Relaxed structures from a DFT study of Sb on Ga's site at the extrinsic stacking fault on (0001) in GaN (P63mc)

They can include metastable forms and reference structures, such as a clean host or a free molecule. Learned potentials proposed many of the starting structures, and made any amorphous part.

A guest at one site (Ga131N132Sb), relaxed in r2SCAN:
264
Lattice="9.551 -5.5143 0 0 11.0286 0 0 0 28.5262" pbc="T T T"
Ga 7.956 -2.759 -0.002
Ga 6.363 -0.001 -0.003
Ga 9.548 -0.002 -0.002
Ga 4.771 2.755 -0.003
Ga 7.954 2.755 -0.002
Ga 3.18 5.512 -0.003
Ga 6.363 5.512 -0.002
Ga 1.588 8.27 -0.002
Ga 4.772 8.27 -0.002
N 4.777 -2.756 1.947
N 7.96 -2.756 1.947
N 0.001 0.001 1.946
N 3.185 0.001 1.946
N 6.368 0.002 1.947
N 1.593 2.758 1.946
N 4.777 2.758 1.947
N 7.96 2.758 1.947
N 0.001 5.515 1.947
N 3.185 5.515 1.947
N 6.368 5.515 1.947
N 1.593 8.273 1.947
Ga 6.369 -3.675 2.584
Ga 1.593 -0.917 2.584
Ga 4.777 -0.917 2.584
Ga 7.961 -0.918 2.584
Ga 0.002 1.839 2.584
Ga 3.185 1.839 2.584
Ga 6.369 1.84 2.585
Ga 1.594 4.596 2.584
Ga 4.777 4.597 2.585
Ga 7.961 4.597 2.584
Ga 0.001 7.354 2.584
Ga 3.185 7.354 2.584
N 6.374 -3.673 4.532
N 1.597 -0.914 4.533
N 4.782 -0.914 4.534
N 7.966 -0.915 4.534
N 0.006 1.841 4.533
N 3.19 1.842 4.534
N 6.374 1.843 4.535
N 1.599 4.599 4.534
N 4.783 4.6 4.535
N 7.965 4.599 4.534
N 0.005 7.357 4.532
N 3.19 7.357 4.534
Ga 4.784 -2.753 5.169
Ga 7.965 -2.754 5.17
Ga 0.006 0.004 5.172
Ga 3.19 0.004 5.171
Ga 6.375 0.005 5.172
Ga 1.598 2.761 5.171
Ga 4.782 2.762 5.171
Ga 7.966 2.763 5.173
Ga 0.007 5.52 5.169
Ga 3.191 5.519 5.172
Ga 6.375 5.519 5.173
Ga 1.597 8.276 5.17
N 7.97 -2.754 7.118
N 4.79 -2.749 7.117
N 0.009 0.006 7.121
N 3.194 0.006 7.121
N 6.381 0.007 7.121
N 1.601 2.764 7.121
N 4.787 2.764 7.12
N 7.972 2.766 7.124
N 0.013 5.524 7.117
N 3.196 5.524 7.121
N 6.381 5.522 7.124
N 1.6 8.28 7.118
Ga 6.379 -3.669 7.763
Ga 1.6 -0.912 7.758
Ga 4.788 -0.912 7.755
Ga 7.977 -0.916 7.751
Ga 0.009 1.843 7.758
Ga 3.195 1.845 7.756
Ga 6.381 1.847 7.757
Ga 1.603 4.603 7.755
Ga 4.79 4.603 7.757
Ga 7.972 4.603 7.768
Ga 0.011 7.359 7.763
Ga 3.195 7.367 7.751
N 6.381 -3.666 9.715
N 1.601 -0.909 9.707
N 4.794 -0.907 9.704
N 7.991 -0.92 9.696
N 0.012 1.842 9.707
N 3.199 1.847 9.706
N 6.387 1.849 9.707
N 1.611 4.606 9.704
N 4.794 4.608 9.707
N 7.976 4.606 9.722
N 0.015 7.36 9.715
N 3.198 7.381 9.696
Ga 3.195 0.006 10.333
Ga 6.403 0.001 10.318
Ga 1.602 2.765 10.333
Ga 4.793 2.768 10.338
Ga 3.201 5.546 10.318
Ga 7.976 -2.752 10.351
Ga 4.791 -2.742 10.351
Ga 0.018 0.011 10.36
Ga 7.976 2.765 10.357
Ga 0.021 5.521 10.351
Ga 6.382 5.525 10.357
Ga 1.605 8.284 10.35
N 7.981 -2.756 12.304
N 4.794 -2.737 12.306
N 0.032 0.019 12.322
N 3.198 0.003 12.285
N 6.428 -0.011 12.255
N 1.601 2.769 12.285
N 4.785 2.763 12.297
N 7.977 2.769 12.313
N 0.026 5.521 12.306
N 6.386 5.525 12.313
N 3.205 5.573 12.255
N 1.604 8.291 12.304
Ga 3.198 -1.829 12.948
Ga 6.394 -1.832 12.946
Ga 1.632 0.943 12.94
Ga 4.827 0.888 12.856
Ga 7.985 0.926 12.948
Ga 0.015 3.685 12.948
Ga 3.182 3.737 12.856
Ga 6.379 3.684 12.95
Ga 1.61 6.454 12.946
Ga 4.794 6.454 12.948
Ga 7.982 -4.587 12.957
Ga 0.017 9.207 12.957
N 4.938 0.737 14.76
N 3.107 3.909 14.76
N 7.998 -4.599 14.913
N 6.409 -1.879 14.903
N 9.546 -1.831 14.906
N 7.987 0.926 14.906
N 1.671 0.965 14.938
N 6.371 3.679 14.903
N 1.577 6.491 14.903
N 4.795 6.455 14.906
N 0.016 9.227 14.913
N 3.187 9.183 14.906
Ga 4.811 -1.005 15.542
Ga 6.387 1.828 15.545
Ga 4.776 4.619 15.545
Ga 1.534 4.669 15.542
Ga 6.398 -3.694 15.556
Ga 1.619 -0.917 15.574
Ga 7.958 -0.914 15.555
Ga 0.015 1.861 15.574
Ga 7.964 4.598 15.559
Ga 3.187 7.349 15.555
Ga -0.001 7.389 15.556
Sb 3.414 1.972 15.656
N 9.521 -3.683 17.522
N 4.754 -0.933 17.507
N 7.94 -0.927 17.511
N 6.349 1.821 17.512
N 9.53 1.832 17.51
N 1.568 4.584 17.507
N 4.751 4.589 17.512
N 7.942 4.586 17.514
N 3.166 7.341 17.511
N 6.351 7.338 17.51
N 1.571 10.088 17.522
N 3.081 1.779 17.823
Ga 7.929 -2.765 18.162
Ga 3.152 -0.076 18.243
Ga 6.346 -0.013 18.162
Ga 9.527 -0.003 18.16
Ga 4.757 2.747 18.186
Ga 7.938 2.746 18.161
Ga 1.51 2.768 18.243
Ga 3.161 5.503 18.162
Ga 6.347 5.502 18.161
Ga 9.533 5.505 18.167
Ga 1.57 8.25 18.162
Ga 4.761 8.253 18.16
N 7.936 -2.766 20.114
N 6.347 -0.012 20.115
N 9.529 -0.005 20.111
N 7.941 2.748 20.112
N 4.768 2.754 20.137
N 3.163 5.504 20.115
N 6.35 5.504 20.112
N 9.535 5.506 20.119
N 1.572 8.257 20.114
N 4.76 8.256 20.111
N 3.169 -0.048 20.179
N 1.542 2.77 20.179
Ga 3.159 1.825 20.738
Ga 9.517 -3.688 20.78
Ga 4.77 -0.944 20.78
Ga 7.942 -0.928 20.756
Ga 6.353 1.827 20.762
Ga 9.53 1.829 20.756
Ga 1.568 4.604 20.78
Ga 4.758 4.589 20.762
Ga 7.94 4.585 20.755
Ga 3.167 7.342 20.756
Ga 6.349 7.339 20.756
Ga 1.564 10.087 20.78
N 9.529 -3.688 22.724
N 4.769 -0.932 22.724
N 7.947 -0.927 22.707
N 3.168 1.83 22.702
N 6.355 1.828 22.711
N 9.536 1.831 22.707
N 1.577 4.597 22.724
N 4.76 4.591 22.711
N 7.943 4.587 22.706
N 3.17 7.347 22.707
N 6.353 7.344 22.707
N 1.57 10.097 22.724
Ga 3.17 -0.007 23.344
Ga 1.579 2.749 23.344
Ga 4.759 2.748 23.342
Ga 7.945 2.75 23.348
Ga 6.354 5.506 23.348
Ga 7.941 -2.763 23.353
Ga 6.358 -0.008 23.354
Ga 9.534 -0.005 23.354
Ga 3.172 5.511 23.354
Ga 9.532 5.504 23.358
Ga 1.577 8.26 23.353
Ga 4.763 8.26 23.354
N 7.948 -2.761 25.301
N 3.174 -0.005 25.296
N 6.359 -0.005 25.302
N 9.54 -0.004 25.302
N 1.582 2.752 25.296
N 4.766 2.752 25.294
N 7.95 2.753 25.298
N 3.175 5.51 25.302
N 6.359 5.509 25.298
N 9.54 5.508 25.304
N 1.582 8.264 25.301
N 4.766 8.264 25.302
Ga 9.542 -3.68 25.936
Ga 4.766 -0.924 25.935
Ga 7.95 -0.923 25.941
Ga 3.175 1.833 25.934
Ga 6.358 1.835 25.936
Ga 9.541 1.834 25.939
Ga 1.583 4.59 25.935
Ga 4.767 4.589 25.936
Ga 7.949 4.59 25.939
Ga 3.175 7.347 25.941
Ga 6.358 7.347 25.939
Ga 1.584 10.104 25.936
N 9.547 -3.678 27.886
N 4.771 -0.921 27.885
N 7.955 -0.921 27.889
N 3.18 1.836 27.884
N 6.363 1.837 27.885
N 9.546 1.836 27.888
N 1.588 4.593 27.885
N 4.771 4.593 27.885
N 7.954 4.593 27.887
N 6.363 7.35 27.888
N 3.179 7.35 27.889
N 1.588 10.107 27.886
Ga 3.18 -0.001 28.523
Ga 1.588 2.755 28.523
Ga 9.547 5.513 28.523

A guest at one site (Ga131N132Sb), relaxed in r2SCAN:
264
Lattice="9.551 -5.5143 0 0 11.0286 0 0 0 28.5262" pbc="T T T"
N 4.775 -2.756 1.946
N 7.959 -2.758 1.946
N 0 0.001 1.944
N 3.183 0.001 1.943
N 6.366 0.001 1.944
N 1.592 2.757 1.943
N 4.775 2.757 1.943
N 7.958 2.757 1.946
N 0 5.514 1.946
N 3.183 5.514 1.944
N 6.366 5.514 1.946
N 1.591 8.273 1.946
Ga 6.367 -3.676 2.578
Ga 1.592 -0.918 2.578
Ga 4.775 -0.918 2.578
Ga 7.959 -0.919 2.577
Ga 0 1.838 2.578
Ga 3.183 1.838 2.578
Ga 6.366 1.838 2.578
Ga 1.592 4.595 2.578
Ga 4.774 4.595 2.578
Ga 7.959 4.596 2.577
Ga 0 7.353 2.578
Ga 3.183 7.352 2.577
N 6.367 -3.676 4.529
N 1.591 -0.919 4.53
N 4.775 -0.919 4.53
N 7.959 -0.919 4.53
N 0 1.838 4.53
N 3.183 1.838 4.53
N 6.367 1.838 4.53
N 1.592 4.596 4.53
N 4.775 4.596 4.53
N 7.958 4.595 4.53
N 0 7.353 4.529
N 3.183 7.353 4.53
Ga 9.55 -5.515 5.163
Ga 4.776 -2.757 5.163
Ga 7.958 -2.757 5.163
Ga 3.183 0 5.163
Ga 6.368 0 5.163
Ga 1.591 2.758 5.163
Ga 4.775 2.758 5.163
Ga 7.959 2.757 5.163
Ga -0.001 5.515 5.163
Ga 3.183 5.515 5.163
Ga 6.367 5.515 5.163
Ga 1.591 8.271 5.163
N 4.777 -2.758 7.114
N 7.957 -2.758 7.114
N 3.183 -0.001 7.115
N 6.369 -0.001 7.116
N 1.59 2.758 7.115
N 4.776 2.758 7.115
N 7.96 2.756 7.114
N 0 5.516 7.114
N 3.183 5.517 7.116
N 6.366 5.516 7.114
N 9.548 5.513 7.116
N 1.59 8.271 7.114
Ga 9.548 -3.677 7.747
Ga 4.777 -0.92 7.747
Ga 7.963 -0.921 7.748
Ga 3.183 1.838 7.744
Ga 6.369 1.837 7.747
Ga 1.591 4.598 7.747
Ga 4.775 4.598 7.747
Ga 7.954 4.593 7.748
Ga 3.183 7.358 7.748
Ga 1.589 10.108 7.747
Ga 6.367 -3.676 7.754
Ga -0.001 7.353 7.754
N 6.367 -3.676 9.709
N 9.547 -3.68 9.698
N 4.78 -0.92 9.698
N 7.969 -0.925 9.7
N 3.183 1.838 9.696
N 6.37 1.835 9.698
N 1.593 4.6 9.698
N 4.774 4.6 9.698
N 7.948 4.589 9.7
N -0.001 7.353 9.709
N 3.183 7.365 9.7
N 1.587 10.109 9.698
Ga 4.776 -2.754 10.343
Ga 7.96 -2.76 10.343
Ga 3.183 -0.005 10.318
Ga 6.379 -0.007 10.322
Ga 1.587 2.76 10.318
Ga 4.779 2.76 10.318
Ga 7.957 2.755 10.343
Ga 0.003 5.514 10.343
Ga 3.183 5.529 10.322
Ga 6.364 5.514 10.343
Ga 9.538 5.507 10.322
Ga 1.59 8.275 10.343
N 4.777 -2.751 12.301
N 7.962 -2.761 12.301
N 3.183 -0.005 12.273
N 6.388 -0.012 12.271
N 1.587 2.76 12.273
N 4.779 2.76 12.273
N 7.955 2.753 12.301
N 0.005 5.513 12.301
N 3.183 5.54 12.271
N 6.361 5.513 12.301
N 9.528 5.502 12.271
N 1.589 8.277 12.301
Ga 3.183 -1.836 12.94
Ga 6.373 -1.84 12.941
Ga 1.572 0.908 12.858
Ga 4.794 0.908 12.859
Ga 7.963 0.915 12.941
Ga 0.001 3.676 12.94
Ga 3.183 3.698 12.859
Ga 6.365 3.676 12.94
Ga 9.545 3.675 12.941
Ga 1.593 6.44 12.941
Ga 4.774 6.439 12.941
Ga 7.954 6.429 12.941
N 1.519 0.878 14.798
N 4.846 0.878 14.798
N 3.183 3.759 14.798
N 3.183 -1.835 14.898
N 6.376 -1.843 14.898
N 7.967 0.914 14.898
N 0.002 3.675 14.898
N 6.364 3.675 14.898
N 9.541 3.671 14.898
N 1.592 6.444 14.898
N 4.774 6.444 14.898
N 7.949 6.428 14.898
Ga 6.367 -3.676 15.552
Ga 9.518 -3.671 15.552
Ga 4.786 -0.949 15.553
Ga 7.959 -0.919 15.557
Ga 6.399 1.844 15.553
Ga 1.57 4.621 15.553
Ga 4.796 4.621 15.553
Ga 7.958 4.595 15.557
Ga -0.001 7.353 15.552
Ga 3.183 7.354 15.557
Ga 1.58 10.079 15.552
Sb 3.182 1.838 15.655
N 6.367 -3.676 17.5
N 1.597 -0.914 17.502
N 4.77 -0.914 17.502
N 7.956 -0.917 17.507
N 0.007 1.84 17.502
N 6.36 1.84 17.502
N 1.593 4.588 17.502
N 4.773 4.588 17.502
N 7.961 4.597 17.507
N 3.183 7.35 17.507
N 0 7.353 17.5
Ga 7.956 -2.757 18.162
Ga 0.005 0.003 18.17
Ga 6.361 0.003 18.17
Ga 9.549 0.003 18.162
Ga 7.962 2.757 18.162
Ga 3.183 5.508 18.17
Ga 6.368 5.517 18.162
Ga 1.589 8.269 18.162
Ga 4.777 8.269 18.162
Ga 3.183 -0.05 18.271
N 3.184 1.838 18.296
Ga 1.548 2.782 18.271
Ga 4.819 2.782 18.272
N 7.943 -2.755 20.107
N 0.002 0.002 20.117
N 6.364 0.002 20.117
N 9.541 0.013 20.107
N 7.974 2.759 20.107
N 3.183 5.511 20.117
N 6.377 5.527 20.107
N 1.585 8.257 20.107
N 4.781 8.257 20.107
N 3.183 -0.111 20.211
N 1.495 2.813 20.211
N 4.872 2.813 20.211
Ga 3.183 1.838 20.569
Ga 6.367 -3.676 20.759
Ga 9.518 -3.677 20.796
Ga 4.792 -0.946 20.796
Ga 7.96 -0.919 20.755
Ga 6.399 1.837 20.796
Ga 1.576 4.624 20.796
Ga 4.79 4.624 20.796
Ga 7.958 4.595 20.755
Ga 0 7.353 20.759
Ga 3.183 7.354 20.755
Ga 1.574 10.082 20.796
N 3.183 1.838 22.64
N 6.367 -3.676 22.71
N 9.535 -3.685 22.735
N 4.791 -0.928 22.735
N 7.964 -0.922 22.706
N 6.382 1.829 22.735
N 1.592 4.614 22.735
N 4.775 4.614 22.735
N 7.954 4.593 22.706
N 0 7.353 22.71
N 3.183 7.358 22.706
N 1.576 10.101 22.735
Ga 3.183 0.019 23.314
Ga 1.608 2.748 23.314
Ga 4.758 2.748 23.314
Ga 7.955 -2.755 23.359
Ga 6.375 -0.005 23.363
Ga 9.547 0.003 23.359
Ga 7.963 2.759 23.359
Ga 3.183 5.524 23.363
Ga 6.37 5.517 23.359
Ga 9.542 5.51 23.363
Ga 1.591 8.267 23.359
Ga 4.776 8.267 23.359
N 7.956 -2.754 25.306
N 3.183 0.002 25.282
N 6.37 -0.001 25.309
N 9.547 0.002 25.306
N 1.593 2.756 25.282
N 4.773 2.756 25.282
N 7.962 2.76 25.306
N 3.183 5.518 25.309
N 6.371 5.516 25.306
N 9.548 5.513 25.309
N 1.592 8.268 25.306
N 4.774 8.268 25.306
Ga 6.367 -3.676 25.942
Ga 1.596 -0.917 25.928
Ga 4.77 -0.917 25.928
Ga 7.958 -0.918 25.944
Ga 0.004 1.842 25.928
Ga 3.183 1.838 25.921
Ga 6.362 1.842 25.928
Ga 1.591 4.59 25.928
Ga 4.776 4.59 25.928
Ga 7.959 4.596 25.944
Ga 0 7.353 25.942
Ga 3.183 7.352 25.944
N 6.367 -3.676 27.891
N 1.593 -0.918 27.882
N 4.774 -0.918 27.882
N 7.959 -0.919 27.892
N 0.001 1.839 27.882
N 3.183 1.838 27.878
N 6.366 1.839 27.882
N 1.591 4.594 27.882
N 4.775 4.594 27.882
N 7.958 4.595 27.892
N 0 7.353 27.891
N 3.183 7.353 27.892
Ga 4.775 -2.755 28.521
Ga 7.961 -2.758 28.521
Ga 0.001 0.001 28.517
Ga 3.183 0.002 28.517
Ga 6.365 0.001 28.517
Ga 1.593 2.757 28.517
Ga 4.774 2.757 28.517
Ga 7.957 2.756 28.521
Ga 0.001 5.513 28.521
Ga 3.183 5.512 28.517
Ga 6.365 5.513 28.521
Ga 1.591 8.274 28.521

A guest at one site (Ga131N132Sb), relaxed in r2SCAN:
264
Lattice="9.551 -5.5143 0 0 11.0286 0 0 0 28.5262" pbc="T T T"
N 4.785 -2.753 1.932
N 7.966 -2.753 1.938
N 0.009 0.004 1.939
N 3.193 0.003 1.936
N 6.376 0.007 1.934
N 1.6 2.762 1.936
N 4.787 2.763 1.936
N 7.967 2.763 1.938
N 0.009 5.518 1.932
N 3.196 5.516 1.934
N 6.377 5.516 1.938
N 1.6 8.273 1.938
Ga 6.372 -3.675 2.572
Ga 1.602 -0.916 2.575
Ga 4.788 -0.916 2.572
Ga 7.968 -0.911 2.57
Ga 0.009 1.843 2.575
Ga 3.196 1.844 2.568
Ga 6.377 1.844 2.579
Ga 1.602 4.603 2.572
Ga 4.786 4.599 2.579
Ga 7.969 4.599 2.58
Ga 0.005 7.354 2.572
Ga 3.196 7.354 2.57
N 6.371 -3.676 4.52
N 1.608 -0.917 4.526
N 4.796 -0.916 4.52
N 7.97 -0.904 4.517
N 0.011 1.849 4.526
N 3.203 1.848 4.514
N 6.382 1.848 4.531
N 1.606 4.609 4.52
N 4.793 4.601 4.531
N 7.975 4.603 4.534
N 0.003 7.353 4.52
N 3.203 7.352 4.517
Ga 7.955 -2.742 5.14
Ga 3.208 0.01 5.146
Ga 1.614 2.771 5.146
Ga 1.604 8.258 5.14
Ga 4.785 -2.751 5.168
Ga 0.018 0.009 5.163
Ga 6.381 0.01 5.169
Ga 4.79 2.764 5.17
Ga 7.974 2.765 5.174
Ga 0.011 5.517 5.168
Ga 3.2 5.519 5.169
Ga 6.382 5.521 5.174
N 4.782 -2.747 7.121
N 7.936 -2.73 7.076
N 0.038 0.02 7.126
N 3.219 0.015 7.089
N 6.382 0.019 7.12
N 1.624 2.778 7.089
N 4.794 2.766 7.121
N 7.98 2.775 7.133
N 0.013 5.513 7.121
N 3.209 5.515 7.12
N 6.395 5.522 7.133
N 1.605 8.236 7.076
Ga 9.55 -3.61 7.675
Ga 3.196 1.844 7.75
Ga 1.65 10.074 7.675
Ga 6.375 -3.663 7.76
Ga 4.794 -0.908 7.764
Ga 7.966 -0.907 7.764
Ga 6.383 1.853 7.768
Ga 1.612 4.604 7.764
Ga 4.798 4.599 7.768
Ga 7.998 4.616 7.758
Ga 0.017 7.351 7.759
Ga 3.199 7.35 7.764
N 9.487 -3.415 9.576
N 1.787 9.921 9.576
N 6.367 -3.665 9.716
N 4.813 -0.907 9.719
N 7.943 -0.859 9.717
N 3.187 1.839 9.706
N 6.384 1.874 9.723
N 1.622 4.62 9.719
N 4.816 4.59 9.723
N 8.026 4.633 9.747
N 0.011 7.345 9.716
N 3.228 7.306 9.717
Ga 4.776 -2.748 10.359
Ga 7.907 -2.68 10.358
Ga 3.213 -0.01 10.352
Ga 6.37 0.038 10.369
Ga 1.599 2.786 10.352
Ga 4.781 2.759 10.363
Ga 7.988 2.753 10.38
Ga 0.009 5.508 10.359
Ga 3.219 5.496 10.369
Ga 6.379 5.54 10.38
Ga 1.634 8.186 10.358
Sb 0.216 0.124 10.452
N 7.937 -2.768 12.321
N 3.165 -0.013 12.319
N 6.349 -0.005 12.324
N 9.538 -0.015 12.317
N 1.572 2.746 12.319
N 4.761 2.747 12.318
N 7.943 2.734 12.329
N 3.172 5.499 12.324
N 6.34 5.51 12.329
N 1.572 8.255 12.321
N 4.757 8.265 12.317
N 9.454 5.457 12.614
Ga 9.534 -1.851 12.967
Ga 6.343 -1.841 12.969
Ga 1.574 0.908 13.001
Ga 4.756 0.911 12.969
Ga 7.944 0.896 12.97
Ga 3.168 3.662 12.969
Ga 6.353 3.666 12.967
Ga 1.578 6.412 12.969
Ga 4.749 6.43 12.97
Ga 3.165 9.18 12.967
Ga 9.522 3.604 13.051
Ga 7.884 6.442 13.051
N 9.535 -1.853 14.921
N 6.344 -1.844 14.923
N 4.762 0.914 14.922
N 7.946 0.901 14.924
N 3.173 3.665 14.922
N 6.357 3.669 14.92
N 1.576 6.414 14.923
N 4.754 6.429 14.924
N 3.164 9.182 14.921
N 1.587 0.915 14.953
N 9.538 3.63 14.989
N 7.914 6.443 14.989
Ga 9.534 -3.686 15.58
Ga 4.755 -0.923 15.564
Ga 7.942 -0.936 15.566
Ga 3.176 1.832 15.578
Ga 6.357 1.829 15.563
Ga 9.537 1.8 15.597
Ga 1.579 4.577 15.564
Ga 4.763 4.589 15.563
Ga 7.946 4.586 15.581
Ga 3.161 7.344 15.566
Ga 6.329 7.357 15.597
Ga 1.576 10.098 15.58
N 9.54 -3.683 17.531
N 4.76 -0.925 17.518
N 7.946 -0.932 17.519
N 3.177 1.833 17.528
N 6.357 1.83 17.516
N 9.538 1.816 17.542
N 1.58 4.583 17.518
N 4.765 4.589 17.516
N 7.945 4.586 17.532
N 3.167 7.345 17.519
N 6.343 7.351 17.542
N 1.581 10.101 17.531
Ga 7.945 -2.767 18.168
Ga 3.172 -0.005 18.166
Ga 6.355 -0.009 18.16
Ga 9.539 -0.02 18.171
Ga 1.583 2.748 18.166
Ga 7.948 2.746 18.167
Ga 4.768 2.752 18.163
Ga 3.171 5.506 18.16
Ga 6.354 5.508 18.167
Ga 9.539 5.506 18.168
Ga 1.578 8.262 18.168
Ga 4.754 8.269 18.171
N 7.95 -2.764 20.116
N 3.176 -0.005 20.115
N 6.359 -0.006 20.11
N 9.543 -0.011 20.118
N 7.95 2.75 20.116
N 1.585 2.751 20.115
N 4.769 2.752 20.112
N 3.175 5.508 20.11
N 6.358 5.508 20.116
N 9.543 5.508 20.117
N 1.583 8.265 20.116
N 4.763 8.268 20.118
Ga 9.543 -3.682 20.753
Ga 4.767 -0.923 20.754
Ga 7.95 -0.926 20.754
Ga 3.177 1.833 20.752
Ga 6.359 1.831 20.752
Ga 9.543 1.83 20.752
Ga 1.585 4.588 20.754
Ga 4.767 4.59 20.752
Ga 7.951 4.589 20.753
Ga 3.174 7.346 20.754
Ga 6.357 7.347 20.752
Ga 1.584 10.104 20.753
N 9.547 -3.68 22.702
N 4.771 -0.922 22.702
N 7.954 -0.923 22.702
N 3.18 1.835 22.701
N 6.363 1.834 22.701
N 9.547 1.834 22.701
N 1.588 4.591 22.702
N 4.771 4.591 22.701
N 7.955 4.591 22.702
N 3.179 7.348 22.702
N 6.363 7.349 22.701
N 1.588 10.106 22.702
Ga 7.955 -2.761 23.339
Ga 3.18 -0.003 23.34
Ga 6.363 -0.003 23.34
Ga 9.547 -0.004 23.339
Ga 1.588 2.753 23.34
Ga 4.772 2.754 23.339
Ga 7.955 2.753 23.339
Ga 3.18 5.511 23.34
Ga 6.363 5.511 23.339
Ga 9.547 5.511 23.339
Ga 1.588 8.268 23.339
Ga 4.771 8.268 23.339
N 7.959 -2.759 25.289
N 0 -0.001 25.289
N 3.184 -0.001 25.289
N 6.368 -0.001 25.289
N 1.592 2.755 25.289
N 4.776 2.756 25.288
N 7.959 2.756 25.288
N 0 5.513 25.289
N 3.184 5.513 25.289
N 6.368 5.513 25.288
N 1.592 8.27 25.289
N 4.776 8.27 25.289
Ga 6.368 -3.678 25.926
Ga 1.592 -0.92 25.927
Ga 4.776 -0.92 25.926
Ga 7.96 -0.92 25.926
Ga 0 1.837 25.927
Ga 3.185 1.837 25.927
Ga 6.368 1.838 25.926
Ga 1.593 4.594 25.926
Ga 4.777 4.594 25.926
Ga 7.96 4.594 25.926
Ga 0 7.352 25.926
Ga 3.184 7.351 25.926
N 6.372 -3.676 27.875
N 1.596 -0.918 27.877
N 4.78 -0.917 27.874
N 7.963 -0.918 27.875
N 0.004 1.839 27.877
N 3.189 1.84 27.877
N 6.372 1.84 27.874
N 1.597 4.597 27.874
N 4.781 4.597 27.874
N 7.964 4.597 27.876
N 0.004 7.355 27.875
N 3.188 7.354 27.875
Ga 4.781 -2.755 28.51
Ga 7.964 -2.756 28.514
Ga 0.005 0.001 28.515
Ga 3.189 0.001 28.513
Ga 6.372 0.003 28.512
Ga 1.596 2.759 28.513
Ga 4.782 2.76 28.513
Ga 7.964 2.76 28.514
Ga 0.005 5.516 28.51
Ga 3.19 5.515 28.512
Ga 6.373 5.515 28.514
Ga 1.596 8.273 28.514
